Relaxed structures from a DFT study of these cases:
- solid Ru(C5H4I)(C5H5) (C5H4I has SMILES Ic1cc[cH-]c1); molecular crystal, 4 formula units per primitive cell, hypothetical packing copied from the Fe analogue
- gaseous Ru(C5H4I)(C5H5) (C5H4I has SMILES Ic1cc[cH-]c1); 4 formula units per primitive cell, hypothetical packing copied from the Fe analogue

They can include metastable forms, forms that only their symmetry keeps from distorting, and reference structures, such as a clean host or a free molecule. Many lattices were held, and may come from another functional.

The crystal (Ru(C5H4I)(C5H5)), relaxed in rev-vdW-DF2 with the lattice free:
{"group": "Pc", "cell": {"a": 6.006, "b": 9.943, "c": 15.811, "beta": 93.45}, "sites": [["C", "2a", 0.0755, 0.4986, 0.8343], ["C", "2a", 0.085, 0.267, 0.5292], ["C", "2a", 0.0955, 0.3746, 0.8806], ["C", "2a", 0.204, 0.4553, 0.6067], ["C", "2a", 0.2725, 0.3276, 0.575], ["C", "2a", 0.2877, 0.4348, 0.3414], ["C", "2a", 0.3201, 0.3646, 0.9167], ["C", "2a", 0.4179, 0.1414, 0.737], ["C", "2a", 0.4393, 0.4827, 0.8925], ["C", "2a", 0.4991, 0.0422, 0.6803], ["C", "2a", 0.5921, 0.239, 0.7514], ["C", "2a", 0.6361, 0.0761, 0.4076], ["C", "2a", 0.7211, 0.0779, 0.6593], ["C", "2a", 0.7459, 0.161, 0.3496], ["C", "2a", 0.778, 0.2, 0.704], ["C", "2a", 0.7861, 0.0317, 0.9321], ["C", "2a", 0.8985, 0.3569, 0.5313], ["C", "2a", 0.9629, 0.1064, 0.3382], ["C", "2a", 0.9738, 0.4734, 0.5791], ["C", "2a", 0.9883, 0.0126, 0.8893], ["H", "2a", 0.0832, 0.1691, 0.4984], ["H", "2a", 0.0863, 0.1475, 0.2976], ["H", "2a", 0.1364, 0.0759, 0.8954], ["H", "2a", 0.2526, 0.1433, 0.7617], ["H", "2a", 0.306, 0.4748, 0.1453], ["H", "2a", 0.3261, 0.3388, 0.3125], ["H", "2a", 0.3901, 0.2819, 0.9548], ["H", "2a", 0.4379, 0.2839, 0.585], ["H", "2a", 0.4695, 0.0913, 0.4297], ["H", "2a", 0.5824, 0.3284, 0.7906], ["H", "2a", 0.6146, 0.4959, 0.4092], ["H", "2a", 0.6772, 0.2513, 0.3189], ["H", "2a", 0.7303, 0.3393, 0.5041], ["H", "2a", 0.7534, 0.1128, 0.9761], ["H", "2a", 0.825, 0.0233, 0.6169], ["H", "2a", 0.9266, 0.4647, 0.2989], ["H", "2a", 0.9344, 0.2548, 0.7015], ["H", "2a", 0.9627, 0.3012, 0.887], ["I", "2a", 0.3048, 0.1149, 0.125], ["I", "2a", 0.7739, 0.3631, 0.1124], ["Ru", "2a", 0.1641, 0.4583, 0.4686], ["Ru", "2a", 0.7107, 0.0407, 0.795]]}

A free molecule (10 C, 9 H, 1 I and 1 Ru atoms), relaxed in rev-vdW-DF2:
21
pbc="F F F"
H 2.432 1.39 0.849
H 1.68 1.554 -1.751
H 0.227 1.773 2.385
H -0.981 2.067 -1.825
H -1.883 2.191 0.732
H -0.428 -1.847 2.303
H -2.536 -1.429 0.651
H 1.796 -2.179 0.764
H -1.624 -1.5 -1.916
I 1.625 -2.177 -2.625
C 1.424 1.577 0.486
C 1.028 1.674 -0.889
C 0.258 1.778 1.299
C -0.381 1.935 -0.928
C -0.858 2 0.424
C -0.388 -1.805 1.217
C -1.505 -1.583 0.342
C 0.789 -1.971 0.413
C -1.03 -1.61 -1.012
C 0.388 -1.845 -0.962
Ru -0.032 0.008 0.043

A free molecule (10 C, 9 H, 1 I and 1 Ru atoms), relaxed in rev-vdW-DF2:
21
pbc="F F F"
H 2.302 1.39 1.23
H 2.128 1.507 -1.474
H -0.179 1.808 2.249
H -0.456 2.004 -2.127
H -1.883 2.187 0.176
H 0.239 -1.878 -2.311
H 1.943 -2.256 -0.237
H -2.236 -1.375 -1.288
H 0.529 -1.989 2.076
I -2.816 -1.42 2.055
C 1.397 1.571 0.655
C 1.305 1.635 -0.774
C 0.086 1.796 1.194
C -0.061 1.896 -1.12
C -0.815 1.997 0.097
C -0.019 -1.827 -1.256
C 0.883 -2.028 -0.158
C -1.323 -1.553 -0.724
C 0.146 -1.879 1.065
C -1.214 -1.58 0.709
Ru 0.044 -0.006 -0.037
